Relaxed structures from a DFT study of As on O's site at the I1 stacking fault on (0001) in ZnO (P63mc)

They can include metastable forms and reference structures, such as a clean host or a free molecule. Learned potentials proposed many of the starting structures, and made any amorphous part.

A guest at one site (AsO107Zn108, charge -1), relaxed in r2SCAN:
216
Lattice="9.7068 -5.6042 0 0 11.2085 0 -1.6178 0.934 23.4646" pbc="T T T"
O 6.467 0.001 1.949
O 4.853 -2.802 1.957
O 8.088 -2.806 1.963
O 3.237 0 1.957
O 1.619 2.8 1.962
O 4.853 2.798 1.957
O 8.087 2.8 1.957
O 0.002 5.604 1.963
O 3.235 5.603 1.958
O 6.472 5.604 1.954
O 1.617 8.404 1.954
O -0.001 11.207 1.958
Zn 4.856 -0.936 2.588
Zn 8.083 -0.932 2.575
Zn -0.001 1.865 2.589
Zn 3.237 1.865 2.59
Zn 6.473 1.864 2.588
Zn 1.619 4.67 2.589
Zn 4.856 4.67 2.578
Zn 8.086 4.667 2.585
Zn 0 7.476 2.587
Zn 3.235 7.474 2.585
Zn 6.467 7.468 2.588
Zn 1.618 10.27 2.578
O 8.08 -0.93 4.542
O 4.861 4.673 4.544
O 1.618 10.265 4.544
O 4.862 -0.939 4.556
O -0.004 1.865 4.561
O 3.241 1.864 4.561
O 6.48 1.862 4.556
O 1.618 4.675 4.561
O 8.08 4.665 4.554
O 0 7.482 4.556
O 3.235 7.482 4.554
O 6.462 7.466 4.556
Zn 4.853 -2.803 5.208
Zn 8.075 -2.795 5.172
Zn 3.236 -0.017 5.175
Zn 6.471 -0.001 5.209
Zn 1.618 2.801 5.181
Zn 4.867 2.809 5.175
Zn 8.089 2.802 5.208
Zn -0.014 5.612 5.172
Zn 3.249 5.612 5.174
Zn 6.472 5.603 5.208
Zn 1.618 8.405 5.208
Zn -0.001 11.192 5.174
O 8.063 -2.783 7.134
O 3.232 -0.032 7.136
O 4.88 2.821 7.136
O -0.03 5.617 7.134
O 3.266 5.617 7.135
O 0.004 11.176 7.135
O 4.853 -2.802 7.173
O 6.465 0.004 7.175
O 1.618 2.802 7.154
O 8.089 2.802 7.174
O 6.477 5.608 7.174
O 1.618 8.399 7.174
Zn -0.036 1.847 7.711
Zn 3.272 1.847 7.712
Zn 1.618 4.712 7.71
Zn 6.473 -3.733 7.821
Zn 4.85 -0.934 7.822
Zn 8.085 -0.932 7.825
Zn 6.47 1.871 7.822
Zn 4.858 4.673 7.825
Zn 8.093 4.67 7.822
Zn -0.002 7.469 7.821
Zn 3.238 7.47 7.822
Zn 1.618 10.269 7.825
O -0.071 1.828 9.656
O 3.307 1.828 9.657
O 1.618 4.753 9.656
O 6.471 -3.736 9.784
O 1.618 -0.933 9.794
O 4.854 -0.933 9.785
O 8.09 -0.934 9.793
O 6.472 1.868 9.785
O 4.853 4.671 9.794
O 8.089 4.671 9.784
O 0.001 7.473 9.784
O 3.236 7.473 9.784
Zn 1.618 2.803 10.1
Zn 4.854 -2.802 10.416
Zn 8.109 -2.808 10.442
Zn 0.005 0.021 10.443
Zn 3.232 0.02 10.443
Zn 6.468 0.003 10.432
Zn 4.835 2.797 10.443
Zn 8.09 2.803 10.416
Zn 0.015 5.591 10.442
Zn 3.221 5.592 10.443
Zn 6.475 5.607 10.432
Zn 1.618 8.403 10.432
O 4.853 -2.801 12.389
O 7.944 -2.785 12.415
O 3.292 -0.132 12.416
O 6.424 0.028 12.415
As 1.619 2.803 12.393
O 4.998 2.82 12.416
O 8.09 2.802 12.389
O 6.518 5.632 12.415
O -0.086 5.72 12.415
O 3.323 5.722 12.416
O 1.618 8.352 12.415
O -0.057 11.075 12.416
Zn 8.152 -4.633 13.041
Zn 4.791 0.971 13.041
Zn 1.618 6.466 13.041
Zn 6.386 -1.816 13.061
Zn 1.617 0.648 13.136
Zn 8.002 0.982 13.06
Zn 6.557 3.788 13.061
Zn -0.25 3.88 13.135
Zn 3.486 3.881 13.136
Zn 4.941 6.588 13.061
Zn 0.002 9.241 13.061
Zn 3.233 9.242 13.061
O 8.089 -4.67 15.035
O 6.449 -1.859 15.045
O 4.853 0.934 15.035
O 8.07 0.948 15.045
O 6.494 3.745 15.046
O 1.617 6.537 15.035
O 4.872 6.553 15.045
O -0.003 9.316 15.045
O 3.238 9.316 15.045
O 1.617 0.839 15.135
O -0.083 3.783 15.134
O 3.318 3.784 15.135
Zn 1.618 2.802 15.479
Zn 4.853 -2.802 15.682
Zn 8.049 -2.817 15.685
Zn 3.268 -0.027 15.685
Zn 6.466 0.003 15.662
Zn 4.892 2.787 15.685
Zn 8.089 2.802 15.682
Zn -0.007 5.645 15.685
Zn 3.242 5.646 15.685
Zn 6.476 5.607 15.662
Zn 1.617 8.4 15.662
Zn -0.033 11.182 15.685
O 1.617 2.802 17.546
O 6.472 -0.001 17.646
O 6.47 5.603 17.646
O 1.617 8.406 17.646
O 4.853 -2.803 17.66
O 8.071 -2.811 17.667
O 3.251 -0.012 17.667
O 4.87 2.793 17.667
O 8.089 2.801 17.66
O -0.002 5.623 17.667
O 3.237 5.623 17.667
O -0.017 11.197 17.667
Zn 1.617 0.954 18.198
Zn 0.017 3.725 18.2
Zn 3.217 3.725 18.198
Zn 6.468 -1.863 18.273
Zn 4.858 0.93 18.275
Zn 8.082 0.933 18.273
Zn 6.474 3.741 18.271
Zn 1.617 6.543 18.275
Zn 4.86 6.537 18.272
Zn 8.084 6.535 18.275
Zn 0.003 9.334 18.272
Zn 3.231 9.333 18.271
O 1.617 0.938 20.199
O 0.003 3.732 20.201
O 3.23 3.732 20.199
O 6.473 3.738 20.249
O 3.233 9.335 20.249
O 6.469 -1.866 20.251
O 4.855 0.931 20.252
O 8.085 0.932 20.251
O 1.617 6.537 20.252
O 4.856 6.537 20.251
O 8.088 6.537 20.252
O 0.001 9.336 20.25
Zn 8.099 -2.796 20.844
Zn 0.011 0.005 20.842
Zn 3.223 0.004 20.839
Zn 1.617 2.801 20.829
Zn 4.842 2.808 20.839
Zn -0.002 5.59 20.844
Zn 3.235 5.59 20.842
Zn 6.469 -0.001 20.869
Zn 8.088 2.8 20.861
Zn 6.473 5.604 20.866
Zn 1.617 8.402 20.866
Zn 4.853 8.405 20.861
O 4.853 -2.803 22.837
O 8.093 -2.801 22.825
O 0.003 0.001 22.823
O 3.23 0 22.82
O 6.472 -0.002 22.843
O 1.617 2.801 22.812
O 4.849 2.804 22.819
O 8.088 2.799 22.837
O -0.001 5.598 22.825
O 3.234 5.598 22.823
O 6.472 5.602 22.84
O 1.618 8.404 22.839
Zn 3.236 -1.864 23.45
Zn -1.615 0.935 23.447
Zn 1.618 0.937 23.447
Zn 4.847 0.936 23.44
Zn 3.232 3.732 23.447
Zn 6.466 3.731 23.45
Zn 1.617 6.532 23.447
Zn 4.849 6.535 23.447
Zn -0.001 9.343 23.447
Zn 6.474 -1.874 23.454
Zn 0.003 3.732 23.451
Zn -1.613 6.535 23.454

A guest at one site (AsO107Zn108, charge -1), relaxed in r2SCAN:
216
Lattice="9.7068 -5.6042 0 0 11.2085 0 -1.6178 0.934 23.4646" pbc="T T T"
O 8.078 -2.795 1.95
O 3.236 -0.008 1.949
O 6.477 -0.004 1.936
O 1.611 2.806 1.95
O 4.86 2.805 1.949
O 8.098 2.809 1.95
O 3.235 5.612 1.937
O 6.482 5.609 1.95
O 4.852 8.394 1.95
O -0.008 11.204 1.937
O -0.012 5.609 1.95
O 1.619 8.393 1.95
Zn 6.47 -3.736 2.603
Zn 4.866 -0.943 2.566
Zn 8.086 -0.933 2.605
Zn -0.015 1.861 2.565
Zn 3.235 1.868 2.559
Zn 6.485 1.861 2.566
Zn 1.616 4.686 2.565
Zn 4.854 4.685 2.564
Zn 8.091 4.671 2.605
Zn -0.001 7.472 2.603
Zn 3.235 7.47 2.605
Zn 1.605 10.265 2.565
O 4.881 -0.95 4.527
O -0.028 1.851 4.526
O 3.235 1.868 4.529
O 6.498 1.851 4.527
O 1.618 4.702 4.527
O 4.852 4.702 4.526
O 1.589 10.259 4.526
O 6.471 -3.736 4.569
O 8.087 -0.933 4.571
O 8.09 4.671 4.572
O -0.001 7.472 4.569
O 3.235 7.471 4.572
Zn 3.235 -0.035 5.097
Zn 1.587 2.819 5.096
Zn 4.883 2.82 5.097
Zn 4.853 -2.801 5.214
Zn 8.089 -2.803 5.214
Zn 0.005 0.003 5.222
Zn 6.466 0.003 5.223
Zn 8.088 2.801 5.214
Zn 0.001 5.604 5.214
Zn 3.235 5.598 5.222
Zn 6.469 5.604 5.214
Zn 1.617 8.408 5.214
O 3.235 -0.071 7.038
O 1.556 2.837 7.038
O 4.915 2.838 7.038
O 8.084 -2.792 7.178
O 0.028 0.016 7.192
O 6.442 0.016 7.192
O 8.093 2.813 7.178
O -0.012 5.603 7.178
O 3.235 5.571 7.192
O 6.482 5.603 7.178
O 1.624 8.397 7.178
O 4.846 8.397 7.178
Zn 3.235 1.868 7.524
Zn 6.471 -3.736 7.808
Zn 1.654 -0.929 7.835
Zn 4.815 -0.929 7.835
Zn 8.067 -0.922 7.816
Zn 0.022 1.897 7.834
Zn 6.448 1.898 7.835
Zn 1.603 4.635 7.834
Zn 4.867 4.635 7.835
Zn 8.11 4.682 7.816
Zn 3.235 7.447 7.815
Zn -0.001 7.472 7.808
O 6.471 -3.736 9.777
O 4.89 -1.075 9.804
O 8.024 -0.897 9.791
O -0.142 1.906 9.803
As 3.236 1.868 9.82
O 6.613 1.906 9.804
O 8.153 4.707 9.791
O 1.514 4.772 9.803
O 4.957 4.774 9.804
O 3.235 7.398 9.791
O 0 7.472 9.777
O 1.58 10.133 9.804
Zn 7.999 -2.737 10.444
Zn 0.082 0.047 10.403
Zn 6.389 0.047 10.403
Zn 8.179 2.867 10.444
Zn 3.235 5.509 10.403
Zn -0.101 5.649 10.443
Zn 6.573 5.65 10.443
Zn 1.629 8.295 10.444
Zn 4.841 8.296 10.443
Zn 3.234 -0.287 10.564
Zn 1.369 2.944 10.563
Zn 5.102 2.946 10.564
O 8.049 -2.773 12.433
O 0.025 0.014 12.406
O 6.446 0.014 12.406
O 8.129 2.832 12.434
O -0.046 5.624 12.433
O 3.235 5.575 12.406
O 6.517 5.624 12.433
O 1.623 8.356 12.433
O 4.847 8.357 12.434
O 3.235 -0.108 12.567
O 1.524 2.856 12.566
O 4.946 2.856 12.567
Zn 8.131 -4.639 13.038
Zn 6.423 -1.847 13.038
Zn 1.645 0.95 13.027
Zn 4.825 0.95 13.027
Zn 8.046 0.965 13.038
Zn 3.235 3.703 13.027
Zn 1.611 6.485 13.038
Zn 4.859 6.485 13.038
Zn 0.048 9.362 13.038
Zn -0.089 3.787 13.122
Zn 6.56 3.787 13.121
Zn 3.235 9.238 13.122
O 8.099 -4.66 15.026
O 6.457 -1.865 15.026
O 1.618 0.935 15.032
O 4.852 0.934 15.031
O 8.079 0.943 15.026
O 3.235 3.735 15.031
O 1.614 6.524 15.026
O 4.856 6.524 15.026
O 0.013 9.344 15.026
O -0.031 3.753 15.091
O 6.501 3.754 15.091
O 3.235 9.305 15.091
Zn 0.008 0.005 15.643
Zn 3.235 -0.007 15.624
Zn 6.462 0.005 15.643
Zn 1.611 2.805 15.626
Zn 4.859 2.805 15.624
Zn 3.235 5.594 15.643
Zn 8.064 -2.802 15.664
Zn 8.114 2.802 15.662
Zn -0.013 5.625 15.664
Zn 6.484 5.626 15.663
Zn 1.605 8.384 15.663
Zn 4.865 8.384 15.662
O 8.081 -2.803 17.641
O -0.001 0 17.626
O 3.235 -0.002 17.617
O 6.471 -0.001 17.626
O 1.615 2.803 17.619
O 4.854 2.803 17.617
O 8.097 2.801 17.639
O -0.003 5.611 17.641
O 3.235 5.604 17.626
O 6.474 5.612 17.641
O 1.612 8.399 17.641
O 4.858 8.4 17.639
Zn 3.235 -1.867 18.232
Zn 1.621 0.936 18.233
Zn 4.848 0.936 18.231
Zn 0.001 3.735 18.237
Zn 3.235 3.731 18.233
Zn 6.47 3.735 18.232
Zn 8.095 -4.67 18.256
Zn 6.468 -1.864 18.253
Zn 8.083 0.934 18.253
Zn 1.62 6.532 18.255
Zn 4.85 6.533 18.253
Zn 0.002 9.345 18.253
O 8.091 -4.67 20.231
O 3.236 -1.868 20.213
O 6.469 -1.868 20.227
O 1.618 0.935 20.215
O 4.851 0.935 20.213
O 8.087 0.934 20.227
O 0 3.736 20.219
O 3.235 3.735 20.215
O 6.471 3.735 20.213
O 1.618 6.535 20.231
O 4.851 6.537 20.227
O 0 9.342 20.227
Zn 8.089 -2.799 20.845
Zn 0.004 0.001 20.847
Zn 3.235 -0.001 20.836
Zn 6.467 0.002 20.84
Zn 1.618 2.802 20.839
Zn 4.854 2.802 20.836
Zn 8.087 2.804 20.842
Zn -0.003 5.602 20.845
Zn 3.236 5.599 20.847
Zn 6.471 5.601 20.839
Zn 1.62 8.408 20.839
Zn 4.85 8.406 20.842
O 4.852 -2.802 22.815
O 8.086 -2.8 22.819
O 3.236 -0.003 22.812
O 6.472 -0.001 22.811
O 1.618 2.802 22.817
O 4.856 2.803 22.812
O 8.088 2.803 22.815
O -0.004 5.605 22.819
O 3.238 5.604 22.82
O 6.468 5.602 22.81
O 1.618 8.409 22.81
O 0.001 11.206 22.82
Zn 6.466 -1.865 23.446
Zn 1.619 0.931 23.441
Zn 4.855 0.933 23.434
Zn 8.083 0.936 23.446
Zn -0.002 3.737 23.442
Zn 3.239 3.736 23.441
Zn 6.474 3.738 23.446
Zn 1.617 6.543 23.434
Zn 4.858 6.54 23.446
Zn 8.084 6.536 23.434
Zn 0 9.335 23.446
Zn 3.235 9.337 23.446

A guest at one site (AsO107Zn108, charge -1), relaxed in r2SCAN:
216
Lattice="9.7068 -5.6042 0 0 11.2085 0 -1.6178 0.934 23.4646" pbc="T T T"
Zn 8.092 -2.803 0.009
Zn 8.088 2.801 0.008
Zn 0.001 5.604 0.003
Zn 3.236 5.606 0.008
Zn 6.472 5.604 0.003
O 4.855 -2.798 1.961
O 8.09 -2.802 1.982
O 3.237 -0.001 1.954
O 6.469 -0.003 1.961
O 1.622 2.801 1.968
O 4.851 2.8 1.962
O 8.09 2.802 1.982
O 0.001 5.604 1.978
O 3.236 5.604 1.982
O 6.472 5.603 1.978
O 1.618 8.41 1.962
O 0.003 11.205 1.968
Zn 1.623 -0.934 2.587
Zn 4.853 -0.934 2.589
Zn 8.086 -0.931 2.591
Zn 0.004 1.866 2.588
Zn 3.238 1.864 2.587
Zn 6.468 1.865 2.584
Zn 1.618 4.668 2.597
Zn 4.855 4.665 2.591
Zn 8.091 4.671 2.597
Zn 0.005 7.474 2.591
Zn 3.237 7.477 2.584
Zn 6.467 7.473 2.591
O 4.859 -0.937 4.563
O 8.09 -0.933 4.562
O -0.001 1.869 4.564
O 3.24 1.868 4.562
O 6.47 1.865 4.557
O 1.618 4.676 4.571
O 4.853 4.669 4.562
O 8.085 4.667 4.57
O 0.001 7.473 4.562
O 3.238 7.475 4.557
O 6.47 7.471 4.562
O 1.62 10.271 4.562
Zn 8.084 -2.799 5.189
Zn 3.24 -0.002 5.183
Zn 6.476 0.002 5.195
Zn 1.62 2.804 5.182
Zn 4.86 2.804 5.192
Zn 8.088 2.795 5.193
Zn -0.004 5.608 5.195
Zn 3.242 5.61 5.193
Zn 6.466 5.606 5.195
Zn 1.62 8.4 5.192
Zn 4.854 8.401 5.195
Zn -0.001 11.206 5.182
O 8.076 -2.795 7.158
O 3.244 -0.005 7.153
O 6.483 0.006 7.163
O 1.619 2.81 7.153
O 4.867 2.809 7.16
O 8.088 2.788 7.161
O -0.011 5.612 7.163
O 3.247 5.612 7.161
O 6.459 5.61 7.163
O 1.619 8.391 7.16
O 4.854 8.393 7.163
O -0.006 11.204 7.153
Zn 6.473 -3.738 7.821
Zn 4.871 -0.944 7.772
Zn 8.091 -0.935 7.821
Zn -0.009 1.873 7.763
Zn 3.245 1.873 7.764
Zn 6.471 1.866 7.822
Zn 1.619 4.69 7.77
Zn 4.852 4.67 7.821
Zn 8.072 4.659 7.77
Zn -0.001 7.474 7.821
Zn 3.237 7.473 7.822
Zn 1.618 10.264 7.765
O 4.896 -0.959 9.73
O -0.007 1.872 9.725
O 3.243 1.872 9.726
O 8.047 4.645 9.729
O 1.618 4.719 9.729
O 1.618 10.266 9.726
O 8.102 -0.94 9.788
O 6.46 1.86 9.789
O 4.841 4.664 9.788
O -0.001 7.486 9.788
O 3.237 7.486 9.789
O 6.483 7.464 9.788
Zn 3.267 -0.018 10.301
Zn 1.618 2.838 10.3
Zn -0.031 11.19 10.3
Zn 4.865 -2.802 10.432
Zn 8.105 -2.811 10.441
Zn 6.477 -0.01 10.432
Zn 4.838 2.793 10.441
Zn 8.078 2.803 10.432
Zn 0.007 5.613 10.431
Zn 3.229 5.613 10.432
Zn 6.467 5.594 10.431
Zn 1.618 8.424 10.441
O 3.297 -0.036 12.247
O 1.618 2.874 12.245
O -0.062 11.172 12.245
O 4.87 -2.799 12.401
O 8.118 -2.819 12.415
O 6.477 -0.016 12.401
O 4.825 2.785 12.415
O 8.072 2.805 12.401
O 0.011 5.617 12.4
O 3.225 5.617 12.4
O 6.465 5.588 12.4
O 1.618 8.439 12.415
Zn 1.617 0.934 12.723
Zn 6.497 -1.883 13.048
Zn 8.089 0.934 13.027
Zn 6.446 3.721 13.048
Zn 4.853 6.538 13.027
Zn 1.618 6.568 13.048
Zn 3.25 -1.833 13.052
Zn 4.83 0.903 13.052
Zn 0.038 3.731 13.051
Zn 3.197 3.731 13.051
Zn 8.112 6.507 13.051
Zn -0.015 9.376 13.051
O 6.53 -1.902 15.025
As 1.617 0.933 15.015
O 4.995 0.903 15.021
O 8.089 0.933 14.997
O 6.413 3.702 15.025
O -0.043 3.873 15.02
O 3.279 3.874 15.02
O 4.853 6.538 14.997
O 7.947 6.507 15.02
O 1.618 6.605 15.025
O -0.098 9.233 15.02
O 3.333 9.235 15.021
Zn 8.168 -2.848 15.633
Zn 4.775 2.756 15.633
Zn 1.618 8.497 15.633
Zn 4.945 -2.849 15.666
Zn 6.559 -0.057 15.666
Zn 7.997 2.754 15.666
Zn 6.383 5.548 15.666
Zn 0.005 5.707 15.666
Zn 3.231 5.708 15.666
Zn 3.483 -0.142 15.765
Zn 1.619 3.086 15.765
Zn -0.248 11.065 15.765
O 8.094 -2.805 17.632
O 4.85 2.799 17.633
O 1.618 8.411 17.632
O 6.494 -0.011 17.651
O 8.07 2.787 17.651
O -0.002 5.628 17.65
O 3.239 5.628 17.651
O 6.449 5.594 17.65
O 4.874 8.392 17.651
O 3.317 -0.047 17.758
O 1.618 2.896 17.757
O -0.082 11.161 17.758
Zn 1.618 0.934 18.103
Zn 6.481 -1.874 18.264
Zn 8.09 0.933 18.286
Zn 4.897 0.951 18.294
Zn 6.463 3.731 18.263
Zn -0.036 3.764 18.294
Zn 3.272 3.764 18.294
Zn 1.618 6.548 18.263
Zn 4.854 6.538 18.286
Zn 8.046 6.555 18.294
Zn -0.006 9.294 18.294
Zn 3.243 9.294 18.293
O 6.473 -1.869 20.248
O 1.618 0.934 20.163
O 6.472 3.736 20.247
O 1.618 6.538 20.248
O 4.873 0.942 20.274
O 8.09 0.933 20.264
O -0.017 3.747 20.275
O 3.253 3.747 20.275
O 4.854 6.538 20.264
O 8.071 6.547 20.275
O -0.001 9.319 20.275
O 3.238 9.319 20.274
Zn 0.016 0.009 20.807
Zn 3.221 0.008 20.805
Zn 1.618 2.784 20.808
Zn 4.863 -2.803 20.876
Zn 8.084 -2.8 20.885
Zn 6.477 -0.008 20.877
Zn 4.86 2.805 20.882
Zn 8.081 2.801 20.877
Zn 0.005 5.611 20.877
Zn 3.232 5.612 20.877
Zn 6.467 5.596 20.877
Zn 1.618 8.399 20.882
O 0.004 0.002 22.808
O 3.233 0.002 22.806
O 1.618 2.798 22.808
O 4.859 -2.803 22.854
O 8.089 -2.802 22.861
O 6.475 -0.004 22.854
O 4.856 2.803 22.858
O 8.085 2.801 22.854
O 0.003 5.607 22.855
O 3.235 5.608 22.854
O 6.47 5.601 22.855
O 1.619 8.404 22.858
Zn 3.238 -1.856 23.446
Zn 1.619 0.933 23.435
Zn 4.844 0.926 23.446
Zn 3.225 3.731 23.446
Zn -0.001 9.352 23.446
Zn 0.012 3.731 23.451
Zn -1.607 12.134 23.451

A guest at one site (AsO107Zn108, charge -1), relaxed in r2SCAN:
216
Lattice="9.7068 -5.6042 0 0 11.2085 0 -1.6178 0.934 23.4646" pbc="T T T"
Zn 4.853 -2.802 -0.001
Zn 6.473 -0.001 0
Zn 8.089 2.802 -0.001
Zn 6.47 5.603 -0.001
Zn 1.618 8.408 -0.001
O 8.059 -2.784 1.918
O 3.235 -0.035 1.919
O 1.618 2.802 1.923
O 4.884 2.82 1.919
O -0.031 5.621 1.918
O 3.267 5.622 1.919
O 0.001 11.173 1.919
O 4.853 -2.802 1.964
O 6.47 0 1.966
O 8.089 2.802 1.964
O 6.472 5.605 1.965
O 1.618 8.405 1.965
Zn -0.034 1.848 2.481
Zn 3.27 1.848 2.482
Zn 1.618 4.71 2.481
Zn 6.472 -3.736 2.611
Zn 1.618 -0.931 2.616
Zn 4.853 -0.934 2.611
Zn 8.092 -0.936 2.615
Zn 6.471 1.869 2.611
Zn 4.851 4.669 2.616
Zn 8.09 4.671 2.611
Zn 0 7.471 2.61
Zn 3.236 7.472 2.611
O -0.067 1.829 4.421
O 3.302 1.83 4.423
O 1.618 4.747 4.422
O 1.618 -0.906 4.585
O 4.866 -0.932 4.575
O 8.114 -0.948 4.585
O 6.476 1.857 4.575
O 4.829 4.656 4.585
O 8.077 4.672 4.575
O 0.008 7.482 4.575
O 3.228 7.482 4.575
O 6.467 7.461 4.575
Zn 1.618 2.802 4.879
Zn 4.854 -2.802 5.203
Zn 8.113 -2.829 5.226
Zn -0.011 0.035 5.226
Zn 3.247 0.035 5.227
Zn 6.492 -0.012 5.219
Zn 4.83 2.775 5.226
Zn 8.089 2.802 5.203
Zn 0.036 5.597 5.226
Zn 3.2 5.597 5.226
Zn 6.451 5.593 5.219
Zn 1.618 8.43 5.219
O 4.853 -2.802 7.172
O 7.947 -2.831 7.195
O 3.331 -0.107 7.195
O 6.528 -0.033 7.197
As 1.617 2.801 7.172
O 4.995 2.773 7.195
O 8.089 2.801 7.172
O 6.414 5.571 7.197
O -0.045 5.74 7.195
O 3.281 5.741 7.195
O 1.618 8.472 7.197
O -0.096 11.1 7.195
Zn 4.944 -0.981 7.84
Zn 8.165 -0.978 7.809
Zn 1.617 -0.846 7.809
Zn 6.558 1.812 7.84
Zn 4.777 4.626 7.809
Zn 7.997 4.622 7.84
Zn 6.384 7.417 7.84
Zn 0.005 7.574 7.84
Zn 3.231 7.575 7.84
Zn -0.244 1.727 7.933
Zn 3.479 1.729 7.933
Zn 1.619 4.951 7.933
O 1.618 -0.928 9.809
O 4.873 -0.948 9.825
O 8.095 -0.937 9.809
O 6.494 1.858 9.825
O 4.848 4.667 9.809
O 8.069 4.655 9.825
O -0.002 7.496 9.825
O 3.238 7.497 9.825
O 6.449 7.462 9.825
O -0.08 1.822 9.923
O 3.315 1.822 9.923
O 1.618 4.762 9.922
Zn 1.617 2.802 10.28
Zn 6.481 -0.006 10.438
Zn 6.461 5.599 10.438
Zn 1.618 8.418 10.438
Zn 4.854 -2.802 10.463
Zn 8.049 -2.788 10.469
Zn 3.244 -0.042 10.469
Zn 4.894 2.816 10.469
Zn 8.089 2.802 10.463
Zn -0.032 5.632 10.469
Zn 3.268 5.632 10.469
Zn -0.008 11.166 10.469
O 4.854 -2.802 12.446
O 6.464 0.004 12.428
O 1.617 2.802 12.351
O 8.089 2.801 12.446
O 6.479 5.609 12.428
O 1.618 8.398 12.428
O 8.072 -2.791 12.455
O 3.234 -0.02 12.455
O 4.87 2.813 12.455
O -0.018 5.613 12.455
O 3.254 5.613 12.455
O 0.001 11.188 12.455
Zn 8.098 -4.665 13.04
Zn 4.845 0.939 13.04
Zn 1.618 0.957 13.01
Zn 0.02 3.724 13.011
Zn 3.215 3.724 13.01
Zn 1.618 6.527 13.04
Zn 6.462 -1.855 13.063
Zn 8.073 0.935 13.063
Zn 6.481 3.749 13.061
Zn 4.87 6.539 13.063
Zn 0.007 9.326 13.063
Zn 3.229 9.325 13.061
O 8.091 -4.668 15.024
O 6.468 -1.863 15.04
O 1.617 0.94 15.002
O 4.852 0.935 15.024
O 8.084 0.934 15.04
O 0.005 3.733 15.004
O 3.23 3.733 15.002
O 6.475 3.741 15.038
O 1.617 6.535 15.024
O 4.859 6.539 15.04
O 0.002 9.335 15.04
O 3.233 9.335 15.038
Zn 8.096 -2.798 15.632
Zn 0.007 0.004 15.63
Zn 3.228 0.003 15.627
Zn 1.618 2.802 15.633
Zn 4.847 2.807 15.627
Zn 0 5.596 15.632
Zn 3.235 5.596 15.63
Zn 6.48 5.609 15.649
Zn 1.618 8.397 15.649
Zn 4.853 -2.802 15.651
Zn 6.464 0.004 15.652
Zn 8.089 2.802 15.651
O 4.854 -2.801 17.624
O 8.092 -2.801 17.613
O 0.002 0.002 17.611
O 3.233 0.001 17.607
O 6.47 0.001 17.627
O 1.617 2.802 17.612
O 4.851 2.804 17.607
O 8.088 2.801 17.624
O 0 5.601 17.613
O 3.235 5.601 17.611
O 6.474 5.605 17.623
O 1.619 8.404 17.623
Zn 8.092 -4.668 18.237
Zn 3.235 -1.864 18.237
Zn 6.474 -1.87 18.24
Zn 1.619 0.935 18.235
Zn 4.848 0.938 18.23
Zn 8.092 0.933 18.24
Zn 0.001 3.735 18.239
Zn 3.236 3.735 18.235
Zn 6.467 3.735 18.237
Zn 1.618 6.535 18.237
Zn 4.852 6.537 18.233
Zn 0.001 9.343 18.233
O 3.235 -1.867 20.208
O 6.469 -1.87 20.213
O 1.621 0.933 20.209
O 4.849 0.937 20.202
O 8.09 0.937 20.213
O 0.001 3.736 20.215
O 3.238 3.734 20.209
O 6.47 3.736 20.208
O 1.618 6.54 20.211
O 4.855 6.539 20.204
O 8.088 6.537 20.211
O 0 9.339 20.204
Zn 8.087 -2.804 20.838
Zn 3.24 -0.002 20.841
Zn 6.466 0.003 20.826
Zn 1.622 2.8 20.836
Zn 4.857 2.799 20.841
Zn 8.089 2.808 20.839
Zn 0.001 5.607 20.838
Zn 3.24 5.606 20.829
Zn 6.467 5.602 20.839
Zn 1.618 8.411 20.839
Zn 4.848 8.403 20.839
Zn 0.001 11.204 20.829
O 8.082 -2.806 22.809
O 3.248 -0.006 22.808
O 6.463 0.005 22.793
O 1.626 2.798 22.808
O 4.864 2.795 22.808
O 8.09 2.816 22.807
O 0 5.613 22.809
O 3.243 5.608 22.794
O 6.46 5.598 22.807
O 1.617 8.42 22.807
O 4.842 8.399 22.807
O 0.001 11.2 22.794
Zn 6.455 -1.86 23.421
Zn 1.62 0.917 23.423
Zn 8.074 0.944 23.421
Zn 0.001 3.736 23.417
Zn 3.252 3.743 23.423
Zn 1.633 6.549 23.422
Zn 8.087 6.52 23.422
